Relaxed crystal structures

La3SiN4F (Pnma), relaxed in r2SCANh:
{"group": "Pnma", "cell": {"a": 9.922, "b": 7.729, "c": 6.886}, "sites": [["La", "4c", 0.0335, 0.25, 0.0859], ["La", "8d", 0.1624, 0.0252, 0.5991], ["Si", "4c", 0.3936, 0.25, 0.8091], ["N", "4c", 0.2235, 0.25, 0.8734], ["N", "4c", 0.4924, 0.25, 0.0201], ["N", "8d", 0.0777, 0.557, 0.1909], ["F", "4c", 0.2738, 0.25, 0.3385]]}

La(N3)F2 (P21/m), relaxed in r2SCANh:
{"group": "P2_1/m", "cell": {"a": 6.112, "b": 3.935, "c": 8.591, "beta": 110.65}, "sites": [["La", "2e", 0.3055, 0.25, 0.1172], ["F", "2e", 0.3448, 0.75, 0.9534], ["F", "2e", 0.0574, 0.75, 0.1168], ["N", "2e", 0.5744, 0.75, 0.2978], ["N", "2e", 0.6549, 0.75, 0.4445], ["N", "2e", 0.7359, 0.75, 0.5873]]}

La3N2F3 (C2/m), relaxed in r2SCANh:
{"group": "C2/m", "cell": {"a": 18.119, "b": 6.059, "c": 8.079, "beta": 137.33}, "sites": [["La", "4i", 0.1617, 0, 0.1878], ["La", "4i", 0.2998, 0.5, 0.1926], ["La", "4i", 0.492, 0, 0.2372], ["N", "8j", 0.1439, 0.2512, -0.059], ["F", "4g", 0, 0.2522, 0], ["F", "8j", 0.169, 0.2585, 0.505]]}

La2(N3)NF2 (C2/m), relaxed in r2SCANh:
{"group": "I2/m", "cell": {"a": 9.935, "b": 5.822, "c": 9.262, "beta": 88.63}, "sites": [["La", "4i", 0.3281, 0.5, 0.0923], ["La", "4i", 0.4513, 0, 0.8136], ["N", "4h", 0.5, 0.2504, 0], ["F", "8j", 0.1237, 0.2615, 0.2087], ["N", "4i", 0.1757, 0, 0.9003], ["N", "8j", 0.1807, 0.2009, 0.8979]]}

La8(N3)N4F11 (C2/m), relaxed in r2SCANh:
{"group": "C2/m", "cell": {"a": 13.176, "b": 5.84, "c": 22.522, "beta": 93.82}, "sites": [["La", "4i", 0.1129, 0.5, 0.8812], ["La", "4i", 0.2846, 0, 0.9343], ["La", "4i", 0.1778, 0, 0.7769], ["La", "4i", 0.3575, 0.5, 0.8194], ["La", "4i", 0.2801, 0.5, 0.6394], ["La", "4i", 0.4645, 0, 0.6937], ["La", "4i", 0.3579, 0, 0.5405], ["La", "4i", 0.5404, 0.5, 0.5934], ["N", "8j", 0.2376, 0.2497, 0.8514], ["N", "8j", 0.4108, 0.2502, 0.617], ["N", "4i", 0.957, 0, 0.9279], ["N", "8j", 0.9545, 0.2, 0.9247], ["F", "8j", 0.1615, 0.2665, 0.9692], ["F", "8j", 0.3184, 0.247, 0.7315], ["F", "4h", 0.5, 0.2496, 0.5], ["F", "8j", 0.0222, 0.2501, 0.794], ["F", "8j", 0.1195, 0.2514, 0.677], ["F", "8j", 0.2008, 0.2488, 0.5568]]}

SiN (Pbca), relaxed in r2SCANh:
{"group": "Pbca", "cell": {"a": 7.304, "b": 5.305, "c": 4.848}, "sites": [["Si", "8c", 0.1505, 0.9203, 0.0303], ["N", "8c", 0.1954, 0.8703, 0.3779]]}

LaSiN2F (C2221), relaxed in r2SCANh:
{"group": "C222_1", "cell": {"a": 16.773, "b": 4.059, "c": 4.012}, "sites": [["La", "4a", 0.8479, 0, 0], ["Si", "4b", 0, 0.2649, 0.25], ["N", "4a", 0.06, 0, 0], ["N", "4a", 0.437, 0, 0], ["F", "4a", 0.2503, 0, 0]]}

LaNF2 (Immm), relaxed in r2SCANh:
{"group": "Immm", "cell": {"a": 6.042, "b": 4.134, "c": 13.527}, "sites": [["La", "4i", 0, 0, 0.1736], ["N", "4e", 0.1025, 0, 0], ["F", "8m", 0.2781, 0, 0.3129]]}
